Relaxed point defects in Hf2CrVC3 (Cm)

Each is one defect in a periodic cell, named by the atoms that it adds and removes. Nearby atoms may have rearranged, and its site needn't be the most stable one. Unless it was free, the lattice is the bulk crystal's, which may come from another functional.

One C vacancy (C29Cr10Hf20V10, net moment 1.4 μB), relaxed in r2SCAN:
69
Lattice="-5.358 7.8768 -0.0497 -5.358 -7.8768 -0.0497 -3.4207 0 9.922" pbc="T T T"
C -5.367 -4.729 -0.05
C -0.01 0 0.006
C -5.367 4.729 -0.05
Hf -6.845 -3.138 0.716
Hf -6.847 0 0.715
Hf -6.845 3.138 0.716
Hf -1.457 -1.613 0.795
Hf -1.457 1.613 0.795
C -8.461 -1.576 1.213
C -8.461 1.576 1.213
C -3.085 -3.166 1.267
C -3.085 3.166 1.267
Cr -4.292 -4.721 1.639
Cr -9.664 0 1.59
Cr -4.292 4.721 1.639
Cr -4.383 -1.631 1.663
Cr -4.383 1.631 1.663
V -8.111 -4.74 3.191
V -8.101 -1.574 3.194
V -2.737 0 3.225
V -8.101 1.574 3.194
V -8.111 4.74 3.191
C -9.342 -3.151 3.57
C -3.981 -1.574 3.631
C -9.335 0 3.57
C -3.981 1.574 3.631
C -9.342 3.151 3.57
Hf -5.607 -3.152 4.144
Hf -10.963 -1.58 4.067
Hf -5.594 0 4.136
Hf -10.963 1.58 4.067
Hf -5.607 3.152 4.144
C -7.065 -4.729 4.898
C -7.065 -1.575 4.912
C -1.729 0 4.906
C -7.065 1.575 4.912
C -7.065 4.729 4.898
Hf -8.553 -3.153 5.682
Hf -3.195 -1.574 5.737
Hf -8.555 0 5.692
Hf -3.195 1.574 5.737
Hf -8.553 3.153 5.682
C -4.804 -3.148 6.232
C -10.17 -1.577 6.163
C -4.802 0 6.242
C -10.17 1.577 6.163
C -4.804 3.148 6.232
Cr -11.384 0 6.535
Cr -6.01 -4.731 6.593
Cr -6.012 -1.561 6.611
Cr -6.012 1.561 6.611
Cr -6.01 4.731 6.593
V -9.832 -1.568 8.143
V -9.832 1.568 8.143
V -9.837 -4.729 8.158
V -4.489 0 8.242
V -9.837 4.729 8.158
C -11.069 -3.151 8.525
C -11.072 0 8.522
C -11.069 3.151 8.525
C -5.718 -1.569 8.615
C -5.718 1.569 8.615
Hf -12.682 -1.575 9.042
Hf -7.359 0 9.047
Hf -12.682 1.575 9.042
Hf -7.324 -3.148 9.101
Hf -7.324 3.148 9.101
C -8.791 -1.571 9.845
C -8.791 1.571 9.845
